Relaxed crystal structures

Mg2Fe2Se5 (C2/m), relaxed in r2SCAN+rVV10:
{"group": "C2/m", "cell": {"a": 33.938, "b": 3.242, "c": 3.808, "beta": 95.69}, "sites": [["Mg", "4i", 0.0758, 0, 0.0669], ["Fe", "4i", 0.2547, 0, 0.2701], ["Se", "2a", 0, 0, 0], ["Se", "4i", 0.2988, 0, 0.8217], ["Se", "4i", 0.3959, 0, 0.4082]]}

Mg2Fe2Se5 (P-3m1), relaxed in r2SCAN+rVV10:
{"group": "P-3m1", "cell": {"a": 3.877, "c": 15.723}, "sites": [["Se", "1a", 0, 0, 0], ["Mg", "2d", "1/3", "2/3", 0.1009], ["Se", "2d", "2/3", "1/3", 0.1933], ["Fe", "2d", "2/3", "1/3", 0.3395], ["Se", "2d", "1/3", "2/3", 0.3972]]}

Mg2Fe2Se5 (Pmmn), relaxed in r2SCAN+rVV10:
{"group": "Pmmn", "origin": 1, "cell": {"a": 11.386, "b": 3.807, "c": 27.933}, "sites": [["Fe", "4f", 0.1566, 0, 0.0048], ["Fe", "4f", 0.159, 0, 0.2029], ["Fe", "4f", 0.1553, 0, 0.8057], ["Se", "2a", 0, 0, 0.0557], ["Se", "4f", 0.3314, 0, 0.0489], ["Se", "2a", 0, 0, 0.2526], ["Se", "4f", 0.3327, 0, 0.2479], ["Se", "2a", 0, 0, 0.8572], ["Se", "4f", 0.329, 0, 0.8506], ["Mg", "2a", 0, 0, 0.3559], ["Mg", "4f", 0.333, 0, 0.3572], ["Se", "2a", 0, 0, 0.4517], ["Se", "4f", 0.3337, 0, 0.4523], ["Mg", "2a", 0, 0, 0.5521], ["Mg", "4f", 0.3336, 0, 0.5523], ["Se", "2a", 0, 0, 0.6508], ["Se", "4f", 0.3324, 0, 0.6497]]}

Mg2Fe2Se5 (C2), relaxed in r2SCAN+rVV10:
{"group": "C2", "cell": {"a": 5.73, "b": 27.201, "c": 5.8, "beta": 90.17}, "sites": [["Mg", "2a", 0, 0, 0], ["Mg", "2b", 0, 0.4957, 0.5], ["Fe", "2a", 0, 0.6089, 0], ["Mg", "2b", 0, 0.1112, 0.5], ["Fe", "2a", 0, 0.2065, 0], ["Fe", "2b", 0, 0.3022, 0.5], ["Mg", "2a", 0, 0.8025, 0], ["Fe", "2b", 0, 0.9003, 0.5], ["Se", "4c", 0.2646, 0.0573, 0.2454], ["Se", "4c", 0.7323, 0.1612, 0.23], ["Se", "4c", 0.2329, 0.25, 0.2652], ["Se", "4c", 0.762, 0.3531, 0.27], ["Se", "4c", 0.2541, 0.4441, 0.2432]]}

Mg2Fe2Se5 (C2/m), relaxed in r2SCAN+rVV10:
{"group": "C2/m", "cell": {"a": 13.031, "b": 3.849, "c": 9.277, "beta": 116.7}, "sites": [["Se", "2a", 0, 0, 0], ["Mg", "4i", 0.3929, 0, 0.0661], ["Se", "4i", 0.8127, 0, 0.1943], ["Fe", "4i", 0.7974, 0, 0.4317], ["Se", "4i", 0.6084, 0, 0.4016]]}

Mg2Fe2Se5 (P2/c), relaxed in r2SCAN+rVV10:
{"group": "P2/c", "cell": {"a": 5.44, "b": 54.345, "c": 5.452, "beta": 90.19}, "sites": [["Fe", "2e", 0, -0.0006, 0.25], ["Fe", "2e", 0, 0.0513, 0.25], ["Fe", "2e", 0, 0.1002, 0.25], ["Fe", "2e", 0, 0.1516, 0.25], ["Fe", "2e", 0, 0.8496, 0.25], ["Fe", "2e", 0, 0.8015, 0.25], ["Fe", "2e", 0, 0.2488, 0.25], ["Fe", "2e", 0, 0.7503, 0.25], ["Se", "4g", 0.2584, 0.0241, 0.0133], ["Se", "4g", 0.7512, 0.0757, 0.0161], ["Se", "4g", 0.2609, 0.1271, 0.0144], ["Se", "4g", 0.7347, 0.1743, -0.0012], ["Se", "4g", 0.2603, 0.2246, -0.0113], ["Se", "4g", 0.7545, 0.273, 0.0047], ["Mg", "4g", 0.7569, 0.3245, 0.0001], ["Se", "4g", 0.2548, 0.3243, -0.0001], ["Mg", "4g", 0.252, 0.3732, 0], ["Se", "4g", 0.7515, 0.3751, 0], ["Mg", "4g", 0.7506, 0.4246, 0], ["Se", "4g", 0.2505, 0.4248, 0], ["Mg", "4g", 0.2501, 0.4747, 0], ["Se", "4g", 0.7501, 0.475, 0]]}

Mg2Fe2Se5 (Pbcm), relaxed in r2SCAN+rVV10:
{"group": "Pbcm", "cell": {"a": 54.375, "b": 5.411, "c": 5.45}, "sites": [["Fe", "4c", 0.048, 0.25, 0], ["Fe", "4c", 0.1004, 0.25, 0], ["Fe", "4c", 0.8037, 0.25, 0], ["Fe", "4c", 0.7513, 0.25, 0], ["Se", "4d", 0.024, 0.0154, 0.25], ["Se", "4d", 0.0742, 0.5157, 0.25], ["Se", "4d", 0.1244, 0.0154, 0.25], ["Se", "4d", 0.1724, 0.5153, 0.25], ["Se", "4d", 0.2226, 0.0154, 0.25], ["Se", "4d", 0.2723, 0.5086, 0.25], ["Mg", "4d", 0.3255, 0.5052, 0.25], ["Se", "4d", 0.3234, 0.0044, 0.25], ["Mg", "4d", 0.3731, 0.002, 0.25], ["Se", "4d", 0.3749, 0.5016, 0.25], ["Mg", "4d", 0.4248, 0.5007, 0.25], ["Se", "4d", 0.4245, 0.0006, 0.25], ["Mg", "4d", 0.4746, 0.0003, 0.25], ["Se", "4d", 0.475, 0.5003, 0.25]]}

Mg2Fe2Se5 (Pca21), relaxed in r2SCAN+rVV10:
{"group": "Pca2_1", "cell": {"a": 5.613, "b": 43.425, "c": 5.67}, "sites": [["Fe", "4a", 0.4994, 0.0333, -0.0058], ["Se", "4a", 0.3778, 0.0167, 0.3704], ["Se", "4a", 0.6233, 0.0496, 0.6181], ["Fe", "4a", -0.006, 0.0988, 0], ["Se", "4a", 0.1254, 0.0839, 0.6225], ["Se", "4a", 0.8838, 0.1151, 0.3713], ["Se", "4a", 0.046, 0.1565, 0.916], ["Fe", "4a", 0.243, 0.192, 0.1726], ["Fe", "4a", 0.7566, 0.1838, 0.175], ["Se", "4a", 0.5256, 0.2196, 0.9298], ["Mg", "4a", 0.5017, 0.2868, 0.9238], ["Se", "4a", 0.0028, 0.2826, 0.9245], ["Mg", "4a", 0.001, 0.3446, 0.9243], ["Se", "4a", 0.5009, 0.3465, 0.9244], ["Mg", "4a", 0.5004, 0.408, 0.9244], ["Se", "4a", 0.0003, 0.4072, 0.9243], ["Mg", "4a", 0.0002, 0.4689, 0.9243], ["Se", "4a", 0.5002, 0.4693, 0.9243]]}

Mg2Fe2Se5 (C2), relaxed in r2SCAN+rVV10:
{"group": "C2", "cell": {"a": 5.464, "b": 26.733, "c": 5.974, "beta": 95.22}, "sites": [["Fe", "2a", 0, 0, 0], ["Fe", "2a", 0, 0.502, 0], ["Se", "4c", 0.2359, 0.9501, 0.7697], ["Se", "4c", 0.268, 0.0539, 0.2177], ["Mg", "2b", 0, 0.0122, 0.5], ["Se", "4c", 0.2157, 0.1492, 0.7687], ["Fe", "2a", 0, 0.1985, 0], ["Fe", "2a", 0, 0.6923, 0], ["Se", "4c", 0.2942, 0.2473, 0.2315], ["Mg", "2b", 0, 0.2755, 0.5], ["Se", "4c", 0.2248, 0.3495, 0.7324], ["Mg", "4c", 0.2782, 0.347, 0.1704]]}

MgFe2Se4 (P222), relaxed in r2SCAN+rVV10:
{"group": "P222", "cell": {"a": 5.527, "b": 5.413, "c": 6.02}, "sites": [["Fe", "1a", 0, 0, 0], ["Fe", "1b", 0.5, 0, 0], ["Mg", "1d", 0, 0, 0.5], ["Se", "4u", 0.2509, 0.2557, 0.2205]]}

Mg2Fe2Se5 (C2/m), relaxed in r2SCAN+rVV10:
{"group": "C2/m", "cell": {"a": 6.759, "b": 3.654, "c": 15.145, "beta": 93.21}, "sites": [["Mg", "4i", 0.3175, 0, 0.8945], ["Fe", "4i", 0.0458, 0, 0.6725], ["Se", "2a", 0, 0, 0], ["Se", "4i", 0.3417, 0, 0.5976], ["Se", "4i", 0.3803, 0, 0.2095]]}

Mg2Fe2Se5 (C2/m), relaxed in r2SCAN:
{"group": "C2/m", "cell": {"a": 27.262, "b": 3.811, "c": 7.515, "beta": 97.9}, "sites": [["Se", "4i", 0.9985, 0, 0.7526], ["Fe", "4i", 0.5514, 0, 0.777], ["Se", "4i", 0.5992, 0, 0.0652], ["Se", "4i", 0.5972, 0, 0.5317], ["Fe", "4i", 0.0922, 0, 0.2955], ["Se", "4i", 0.1932, 0, 0.3483], ["Se", "4i", 0.2005, 0, 0.8449], ["Mg", "4i", 0.7016, 0, 0.0925], ["Mg", "4i", 0.6984, 0, 0.6048]]}

Mg2Fe2Se5 (C2/m), relaxed in r2SCAN:
{"group": "C2/m", "cell": {"a": 12.824, "b": 3.717, "c": 9.234, "beta": 119.68}, "sites": [["Se", "2a", 0, 0, 0], ["Mg", "4i", 0.4006, 0, 0.1009], ["Se", "4i", 0.7935, 0, 0.202], ["Fe", "4i", 0.2149, 0, 0.3189], ["Se", "4i", 0.6128, 0, 0.3943]]}

Mg2Fe2Se5 (C2/m), relaxed in r2SCAN+rVV10:
{"group": "C2/m", "cell": {"a": 27.074, "b": 3.795, "c": 7.488, "beta": 97.91}, "sites": [["Se", "4i", 0.9984, 0, 0.7524], ["Fe", "4i", 0.5515, 0, 0.7772], ["Se", "4i", 0.5993, 0, 0.0655], ["Se", "4i", 0.5975, 0, 0.5317], ["Fe", "4i", 0.0925, 0, 0.2957], ["Se", "4i", 0.1937, 0, 0.3488], ["Se", "4i", 0.1995, 0, 0.8454], ["Mg", "4i", 0.702, 0, 0.0931], ["Mg", "4i", 0.699, 0, 0.6055]]}

Mg2Fe2Se5 (P21/m), relaxed in r2SCAN+rVV10:
{"group": "P2_1/m", "cell": {"a": 6.433, "b": 3.698, "c": 34.557, "beta": 102.11}, "sites": [["Mg", "2e", 0.0557, 0.25, 0.0498], ["Mg", "2e", 0.3323, 0.25, 0.8519], ["Mg", "2e", 0.5561, 0.25, 0.0496], ["Mg", "2e", 0.8236, 0.25, 0.8492], ["Fe", "2e", 0.6258, 0.25, 0.3781], ["Fe", "2e", 0.2737, 0.25, 0.6768], ["Fe", "2e", 0.4964, 0.25, 0.5352], ["Fe", "2e", 0.7722, 0.25, 0.2366], ["Se", "2e", 0.0346, 0.25, 0.7184], ["Se", "2e", 0.156, 0.25, 0.9167], ["Se", "2e", 0.3683, 0.25, 0.4152], ["Se", "2e", 0.4764, 0.25, 0.3106], ["Se", "2e", 0.1268, 0.25, 0.6089], ["Se", "2e", 0.3764, 0.25, 0.1154], ["Se", "2e", 0.4951, 0.25, 0.786], ["Se", "2e", 0.7518, 0.25, 0.4962], ["Se", "2e", 0.7318, 0.25, 0.9837], ["Se", "2e", 0.9577, 0.25, 0.1825]]}

Fe2Se3 (C2/m), relaxed in r2SCAN+rVV10:
{"group": "C2/m", "cell": {"a": 5.452, "b": 16.47, "c": 5.442, "beta": 89.5}, "sites": [["Fe", "4g", 0, 0.0807, 0], ["Fe", "4g", 0, 0.2518, 0], ["Se", "4i", 0.2323, 0, 0.2479], ["Se", "8j", 0.7602, 0.1706, 0.2583]]}
